Relaxed structures from a DFT study of the N vacancy at the prismatic stacking fault on (11-20) in AlN (P63mc)

They can include metastable forms and reference structures, such as a clean host or a free molecule. Learned potentials proposed many of the starting structures, and made any amorphous part.

A guest at one site (Al120N119, charge +1), relaxed in r2SCAN:
239
Lattice="9.9579 0 0 0 10.7633 0 -2.4895 0 23.4933" pbc="T T T"
Al -0.005 0.898 0.718
Al 5.068 0.898 0.718
N 8.051 0.898 0.718
N 0.593 4.488 0.718
Al 2.487 4.494 0.718
N 5.573 4.486 0.718
Al 7.474 4.488 0.718
Al 0.002 6.284 0.718
N 3.084 6.282 0.718
Al 4.986 6.283 0.718
N 8.061 6.28 0.718
Al 2.48 9.821 0.718
N 0.602 9.877 0.718
N 5.558 9.869 0.718
Al 7.478 9.861 0.718
N 0.602 1.79 2.262
Al 2.48 1.821 2.317
N 5.558 1.794 2.27
Al 7.478 1.798 2.279
Al 0.001 3.598 2.272
N 3.085 3.584 2.262
Al 4.987 3.599 2.272
N 8.061 3.586 2.27
N 0.595 7.18 2.27
Al 2.492 7.172 2.274
N 5.572 7.179 2.27
Al 7.474 7.174 2.274
Al 0.001 8.968 2.281
N 3.086 8.982 2.269
Al 4.988 8.966 2.283
N 8.061 8.973 2.268
Al 0.002 0.892 3.835
N 3.087 0.895 3.813
Al 4.989 0.891 3.838
N 8.062 0.9 3.82
N 0.597 4.483 3.82
Al 2.494 4.492 3.835
N 5.573 4.483 3.821
Al 7.475 4.488 3.832
Al 0.005 6.28 3.83
N 3.086 6.282 3.82
Al 4.988 6.279 3.83
N 8.064 6.28 3.822
N 0.594 9.866 3.824
Al 2.489 9.864 3.836
N 5.575 9.866 3.823
Al 7.475 9.866 3.832
N 0.598 1.791 5.374
Al 2.495 1.8 5.39
N 5.575 1.791 5.376
Al 7.476 1.799 5.386
Al 0.007 3.587 5.384
N 3.087 3.59 5.374
Al 4.988 3.587 5.384
N 8.065 3.591 5.377
N 0.598 7.172 5.377
Al 2.497 7.178 5.385
N 5.577 7.173 5.378
Al 7.477 7.178 5.384
Al 0.007 8.965 5.387
N 3.087 8.973 5.376
Al 4.989 8.965 5.387
N 8.066 8.973 5.377
Al 0.008 0.886 6.935
N 3.089 0.904 6.927
Al 4.989 0.886 6.936
N 8.068 0.905 6.929
N 0.6 4.476 6.929
Al 2.498 4.495 6.935
N 5.578 4.476 6.93
Al 7.477 4.495 6.935
Al 0.008 6.268 6.935
N 3.089 6.286 6.929
Al 4.988 6.268 6.935
N 8.068 6.287 6.93
N 0.599 9.858 6.93
Al 2.497 9.875 6.936
N 5.578 9.859 6.931
Al 7.477 9.876 6.936
N 0.609 1.785 8.479
Al 2.501 1.816 8.492
N 5.588 1.785 8.48
Al 7.48 1.816 8.493
Al 0.011 3.566 8.492
N 3.098 3.596 8.48
Al 4.991 3.566 8.492
N 8.077 3.597 8.481
N 0.609 7.166 8.481
Al 2.501 7.197 8.492
N 5.588 7.166 8.481
Al 7.48 7.197 8.493
Al 0.011 8.947 8.493
Al 4.991 8.947 8.493
N 3.098 8.978 8.48
N 8.077 8.978 8.481
Al 0.02 0.894 10.011
Al 4.999 0.894 10.011
N 3.103 0.959 10.007
N 8.082 0.959 10.008
N 0.613 4.421 10.008
N 5.592 4.422 10.009
Al 2.509 4.487 10.011
Al 7.488 4.487 10.011
Al 0.02 6.275 10.011
N 3.103 6.341 10.008
Al 4.999 6.275 10.011
N 8.082 6.341 10.009
N 0.613 9.804 10.009
N 5.592 9.804 10.009
Al 2.509 9.868 10.011
Al 7.488 9.869 10.011
Al 2.51 0.894 11.814
Al 7.489 0.894 11.814
N 0.614 0.96 11.812
N 5.593 0.96 11.812
N 3.103 4.421 11.812
N 8.082 4.421 11.813
Al 0.02 4.487 11.814
Al 4.999 4.487 11.814
N 0.614 6.341 11.812
Al 2.51 6.275 11.814
N 5.593 6.341 11.812
Al 7.489 6.276 11.814
N 3.103 9.803 11.812
N 8.082 9.804 11.813
Al 0.02 9.869 11.814
Al 4.999 9.869 11.814
Al 0.013 1.815 13.333
N 3.1 1.785 13.34
Al 4.992 1.816 13.333
N 8.079 1.785 13.341
N 0.611 3.596 13.341
Al 2.503 3.566 13.333
N 5.59 3.596 13.34
Al 7.482 3.566 13.333
Al 0.013 7.197 13.333
N 3.1 7.166 13.34
Al 4.992 7.197 13.332
N 8.079 7.166 13.34
Al 2.503 8.947 13.332
Al 7.482 8.947 13.333
N 0.611 8.978 13.34
N 5.59 8.978 13.34
N 0.602 0.904 14.892
Al 2.501 0.887 14.89
N 5.581 0.905 14.891
Al 7.48 0.887 14.89
Al 0.011 4.494 14.89
N 3.092 4.477 14.891
Al 4.99 4.495 14.89
N 8.071 4.476 14.891
N 0.602 6.286 14.891
Al 2.501 6.268 14.89
N 5.581 6.286 14.891
Al 7.48 6.268 14.89
Al 0.011 9.876 14.89
N 3.092 9.858 14.89
Al 4.99 9.876 14.89
N 8.071 9.858 14.891
Al 0.012 1.796 16.44
N 3.09 1.791 16.444
Al 4.991 1.797 16.439
N 8.07 1.791 16.445
N 0.601 3.59 16.445
Al 2.501 3.585 16.44
N 5.58 3.59 16.444
Al 7.48 3.585 16.44
Al 0.012 7.178 16.44
N 3.091 7.173 16.444
Al 4.991 7.178 16.439
N 8.07 7.173 16.444
N 0.601 8.972 16.444
Al 2.502 8.966 16.439
N 5.58 8.972 16.444
Al 7.48 8.966 16.439
N 0.6 0.897 18.003
Al 2.501 0.895 17.991
N 5.578 0.898 18
Al 7.478 0.895 17.991
N -1.89 4.483 18.001
Al 0.01 4.487 17.991
N 3.089 4.483 18
Al 4.989 4.487 17.991
N 0.6 6.279 18
Al 2.5 6.277 17.991
N 5.579 6.28 17.999
Al 7.478 6.277 17.992
N -1.89 9.866 17.999
Al 0.009 9.866 17.991
N 3.089 9.866 17.999
Al 4.989 9.867 17.991
Al 0.006 1.798 19.539
Al 4.987 1.797 19.543
Al 2.498 3.589 19.545
Al 7.475 3.589 19.545
Al 0.008 7.176 19.544
Al 4.987 7.176 19.545
Al 2.499 8.967 19.542
Al 7.475 8.967 19.542
N -1.891 1.793 19.556
N 3.086 1.794 19.555
N 0.597 3.588 19.556
N 5.576 3.589 19.553
N -1.891 7.175 19.553
N 3.087 7.175 19.552
N 0.598 8.971 19.555
N 5.576 8.97 19.553
N 0.597 0.894 21.116
Al 2.499 0.892 21.091
N 5.572 0.899 21.108
Al 7.47 0.892 21.094
N -1.893 4.484 21.109
Al 0.004 4.491 21.094
N 3.084 4.484 21.108
Al 4.985 4.487 21.097
N 0.597 6.281 21.109
Al 2.499 6.28 21.099
N 5.575 6.28 21.107
Al 7.474 6.28 21.099
N -1.895 9.867 21.105
Al 0 9.863 21.093
N 3.085 9.867 21.105
Al 4.986 9.865 21.097
Al -0.01 1.821 22.612
Al 2.498 8.967 22.646
Al 7.469 8.968 22.648
N -1.888 1.791 22.667
N 3.068 1.794 22.66
Al 4.988 1.798 22.65
N 0.596 3.584 22.668
Al 2.498 3.6 22.656
N 5.571 3.586 22.659
Al 7.469 3.598 22.657
N -1.894 7.18 22.66
Al 0.003 7.171 22.655
N 3.083 7.179 22.659
Al 4.984 7.174 22.655
N 0.596 8.982 22.66
N 5.572 8.972 22.661

A guest at one site (Al120N119, charge +1), relaxed in r2SCAN:
239
Lattice="9.9579 0 0 0 10.7633 0 -2.4895 0 23.4933" pbc="T T T"
Al 0.001 0.896 0.729
N 3.086 0.909 0.716
Al 4.988 0.894 0.73
N 8.061 0.9 0.715
N 0.602 4.481 0.709
N 5.558 4.485 0.716
Al 7.478 4.489 0.726
Al 0.001 6.289 0.719
N 3.086 6.275 0.709
Al 4.988 6.29 0.72
N 8.061 6.277 0.717
N 0.596 9.871 0.717
Al 2.492 9.862 0.721
N 5.573 9.87 0.717
Al 7.474 9.865 0.721
Al 2.48 4.512 0.764
N 0.595 1.794 2.271
Al 2.489 1.791 2.283
N 5.575 1.795 2.271
Al 7.476 1.793 2.279
Al 0.002 3.583 2.282
N 3.087 3.585 2.26
Al 4.989 3.582 2.284
N 8.062 3.59 2.268
N 0.597 7.174 2.267
Al 2.494 7.182 2.282
N 5.574 7.175 2.269
Al 7.475 7.178 2.279
Al 0.006 8.971 2.277
N 3.087 8.972 2.267
Al 4.988 8.971 2.277
N 8.065 8.971 2.27
Al 0.007 0.894 3.834
N 3.088 0.899 3.821
Al 4.989 0.894 3.834
N 8.066 0.899 3.823
N 0.599 4.484 3.819
Al 2.495 4.49 3.837
N 5.575 4.484 3.821
Al 7.477 4.488 3.833
Al 0.007 6.279 3.831
N 3.087 6.279 3.82
Al 4.988 6.279 3.831
N 8.066 6.28 3.823
N 0.599 9.865 3.823
Al 2.498 9.867 3.832
N 5.577 9.865 3.823
Al 7.477 9.867 3.831
N 0.6 1.791 5.378
Al 2.499 1.795 5.385
N 5.579 1.791 5.379
Al 7.479 1.796 5.385
Al 0.01 3.585 5.385
N 3.09 3.59 5.375
Al 4.991 3.585 5.385
N 8.068 3.591 5.377
N 0.6 7.172 5.377
Al 2.5 7.179 5.385
N 5.579 7.172 5.378
Al 7.479 7.179 5.385
Al 0.01 8.967 5.384
N 3.09 8.972 5.377
Al 4.99 8.967 5.384
N 8.068 8.972 5.378
Al 0.01 0.886 6.935
N 3.091 0.905 6.931
Al 4.99 0.886 6.935
N 8.07 0.905 6.931
N 0.602 4.477 6.93
Al 2.5 4.495 6.934
N 5.58 4.477 6.931
Al 7.479 4.495 6.934
Al 0.01 6.269 6.934
N 3.091 6.286 6.93
Al 4.99 6.269 6.934
N 8.07 6.286 6.931
N 0.602 9.858 6.931
Al 2.5 9.876 6.934
N 5.58 9.858 6.931
Al 7.479 9.876 6.934
N 0.61 1.785 8.482
Al 2.502 1.815 8.492
N 5.589 1.785 8.482
Al 7.482 1.816 8.492
Al 0.013 3.566 8.491
N 3.1 3.596 8.481
Al 4.992 3.566 8.492
N 8.079 3.597 8.482
N 0.61 7.166 8.481
Al 2.503 7.197 8.491
N 5.589 7.167 8.482
Al 7.482 7.197 8.492
Al 0.013 8.947 8.492
Al 4.992 8.948 8.492
N 3.1 8.978 8.482
N 8.079 8.978 8.482
Al 0.021 0.894 10.01
Al 5 0.894 10.01
N 3.104 0.96 10.01
N 8.083 0.96 10.01
N 0.614 4.422 10.01
N 5.593 4.422 10.01
Al 2.51 4.487 10.01
Al 7.489 4.488 10.01
Al 0.021 6.276 10.01
N 3.103 6.341 10.009
Al 5 6.276 10.01
N 8.083 6.341 10.01
N 0.614 9.803 10.01
N 5.593 9.804 10.01
Al 2.51 9.869 10.01
Al 7.489 9.869 10.01
Al 2.51 0.894 11.813
Al 7.489 0.894 11.813
N 0.614 0.96 11.814
N 5.593 0.96 11.814
N 3.104 4.422 11.813
N 8.083 4.422 11.814
Al 0.021 4.487 11.813
Al 5 4.487 11.813
N 0.614 6.341 11.814
Al 2.51 6.276 11.813
N 5.593 6.341 11.814
Al 7.489 6.276 11.813
N 3.103 9.803 11.813
N 8.082 9.804 11.814
Al 0.021 9.869 11.813
Al 5 9.869 11.813
Al 0.013 1.815 13.332
N 3.1 1.785 13.341
Al 4.992 1.816 13.332
N 8.079 1.785 13.342
N 0.61 3.596 13.342
Al 2.503 3.566 13.331
N 5.589 3.597 13.342
Al 7.482 3.566 13.332
Al 0.013 7.197 13.332
N 3.1 7.166 13.341
Al 4.992 7.197 13.332
N 8.079 7.166 13.342
Al 2.503 8.948 13.331
Al 7.481 8.948 13.332
N 0.61 8.978 13.342
N 5.589 8.978 13.341
N 0.602 0.905 14.892
Al 2.5 0.887 14.888
N 5.58 0.905 14.892
Al 7.479 0.887 14.889
Al 0.01 4.495 14.889
N 3.091 4.477 14.892
Al 4.99 4.495 14.889
N 8.07 4.477 14.893
N 0.601 6.286 14.893
Al 2.5 6.269 14.889
N 5.58 6.287 14.892
Al 7.479 6.269 14.89
Al 0.01 9.876 14.889
N 3.091 9.858 14.892
Al 4.989 9.876 14.889
N 8.07 9.858 14.892
Al 0.01 1.795 16.438
N 3.089 1.792 16.445
Al 4.99 1.796 16.438
N 8.068 1.791 16.445
N 0.6 3.59 16.448
Al 2.501 3.585 16.438
N 5.579 3.591 16.446
Al 7.478 3.585 16.439
Al 0.01 7.179 16.439
N 3.089 7.173 16.445
Al 4.99 7.179 16.439
N 8.069 7.172 16.446
N 0.6 8.972 16.446
Al 2.501 8.967 16.439
N 5.579 8.973 16.445
Al 7.479 8.967 16.439
N 0.599 0.899 18.002
Al 2.499 0.894 17.989
N 5.577 0.899 18
Al 7.475 0.894 17.989
N -1.891 4.484 18.004
Al 0.006 4.49 17.986
N 3.086 4.484 18.002
Al 4.987 4.488 17.99
N 0.598 6.279 18.004
Al 2.499 6.279 17.992
N 5.576 6.28 18
Al 7.475 6.279 17.992
N -1.891 9.865 18.001
Al 0.008 9.867 17.991
N 3.088 9.865 18
Al 4.988 9.867 17.992
Al 0 1.791 19.54
Al 4.986 1.793 19.544
Al 2.5 3.583 19.539
Al 7.471 3.583 19.541
Al 0.005 7.182 19.541
Al 4.986 7.178 19.545
Al 2.499 8.971 19.546
Al 7.474 8.971 19.547
N -1.895 1.795 19.552
N 3.086 1.795 19.552
N 0.598 3.585 19.563
N 5.573 3.591 19.555
N -1.892 7.175 19.556
N 3.084 7.175 19.555
N 0.598 8.972 19.556
N 5.575 8.971 19.554
N 0.597 0.91 21.107
Al 2.499 0.894 21.093
N 5.572 0.9 21.108
Al 7.47 0.896 21.095
N -1.887 4.481 21.114
Al -0.009 4.512 21.059
N 3.069 4.485 21.107
Al 4.989 4.489 21.097
N 0.596 6.275 21.115
Al 2.499 6.291 21.103
N 5.572 6.277 21.106
Al 7.47 6.289 21.104
N -1.894 9.871 21.107
Al 0.003 9.863 21.102
N 3.083 9.87 21.106
Al 4.985 9.865 21.102
Al -0.008 1.749 22.658
N -1.887 1.805 22.658
N 3.069 1.796 22.658
Al 4.989 1.789 22.658
Al 2.578 3.589 22.658
N 5.562 3.589 22.658
Al 7.464 3.589 22.658
N -1.896 7.179 22.658
Al -0.002 7.185 22.658
N 3.084 7.177 22.658
Al 4.985 7.179 22.658
N 0.595 8.973 22.658
Al 2.497 8.974 22.658
N 5.572 8.971 22.658
Al 7.47 8.975 22.658
